Relaxed crystal structures

NaPt2 (Fd-3m), relaxed in rev-vdW-DF2:
{"group": "Fd-3m", "origin": 2, "cell": {"a": 7.534}, "sites": [["Na", "8b", 0.375, 0.375, 0.375], ["Pt", "16c", 0, 0, 0]]}

Ca2Pt3Ga (R-3m), relaxed in rev-vdW-DF2:
{"group": "R-3m", "cell": {"a": 5.579, "c": 12.39}, "sites": [["Ca", "6c", 0, 0, 0.3751], ["Pt", "9d", 0.5, 0, 0.5], ["Ga", "3a", 0, 0, 0]]}

LiCa2Pt3 (R-3m), relaxed in rev-vdW-DF2:
{"group": "R-3m", "cell": {"a": 5.523, "c": 12.345}, "sites": [["Ca", "6c", 0, 0, 0.3757], ["Pt", "9d", 0.5, 0, 0.5], ["Li", "3a", 0, 0, 0]]}

Na2LiPt3 (R-3m), relaxed in PBE:
{"group": "R-3m", "cell": {"a": 5.349, "c": 12.943}, "sites": [["Na", "6c", 0, 0, 0.3783], ["Pt", "9d", 0.5, 0, 0.5], ["Li", "3a", 0, 0, 0]]}

LiBa2Pt3 (R-3m), relaxed in rev-vdW-DF2:
{"group": "R-3m", "cell": {"a": 5.764, "c": 13.278}, "sites": [["Ba", "6c", 0, 0, 0.3757], ["Pt", "9d", 0.5, 0, 0.5], ["Li", "3a", 0, 0, 0]]}

NaBa2Pt3 (R-3m), relaxed in rev-vdW-DF2:
{"group": "R-3m", "cell": {"a": 5.762, "c": 14.085}, "sites": [["Ba", "6c", 0, 0, 0.381], ["Pt", "9d", 0.5, 0, 0.5], ["Na", "3a", 0, 0, 0]]}

KLiPt3 (P-6m2), relaxed in PBE:
{"group": "P-6m2", "cell": {"a": 5.247, "c": 4.462}, "sites": [["K", "1b", 0, 0, 0.5], ["Li", "1d", "1/3", "2/3", 0.5], ["Pt", "3j", 0.5007, 0.4993, 0]]}

Sr2MgPt3 (R-3m), relaxed in PBE:
{"group": "R-3m", "cell": {"a": 5.814, "c": 13.035}, "sites": [["Sr", "6c", 0, 0, 0.3758], ["Pt", "9d", 0.5, 0, 0.5], ["Mg", "3a", 0, 0, 0]]}

LiBaSrPt3 (R3m), relaxed in rev-vdW-DF2:
{"group": "R3m", "cell": {"a": 5.697, "c": 13.128}, "sites": [["Ba", "3a", 0, 0, 0.373], ["Sr", "3a", 0, 0, 0.6207], ["Pt", "9b", 0.4997, 0.5003, 0.4965], ["Li", "3a", 0, 0, -0.0042]]}

K2Pt3Ga (R-3m), relaxed in rev-vdW-DF2:
{"group": "R-3m", "cell": {"a": 5.651, "c": 12.77}, "sites": [["K", "6c", 0, 0, 0.3794], ["Pt", "9d", 0.5, 0, 0.5], ["Ga", "3a", 0, 0, 0]]}

LiLa2Pt3 (R-3m), relaxed in PBE:
{"group": "R-3m", "cell": {"a": 5.69, "c": 12.73}, "sites": [["La", "6c", 0, 0, 0.3749], ["Pt", "9d", 0.5, 0, 0.5], ["Li", "3a", 0, 0, 0]]}

LiSr2Pt3 (R-3m), relaxed in rev-vdW-DF2:
{"group": "R-3m", "cell": {"a": 5.645, "c": 12.901}, "sites": [["Sr", "6c", 0, 0, 0.3763], ["Pt", "9d", 0.5, 0, 0.5], ["Li", "3a", 0, 0, 0]]}

LiBaSrPt3 (R3m), relaxed in r2SCAN+rVV10:
{"group": "R3m", "cell": {"a": 5.674, "c": 13.112}, "sites": [["Ba", "3a", 0, 0, 0.373], ["Sr", "3a", 0, 0, 0.6203], ["Pt", "9b", 0.4996, 0.5004, 0.4966], ["Li", "3a", 0, 0, -0.0038]]}
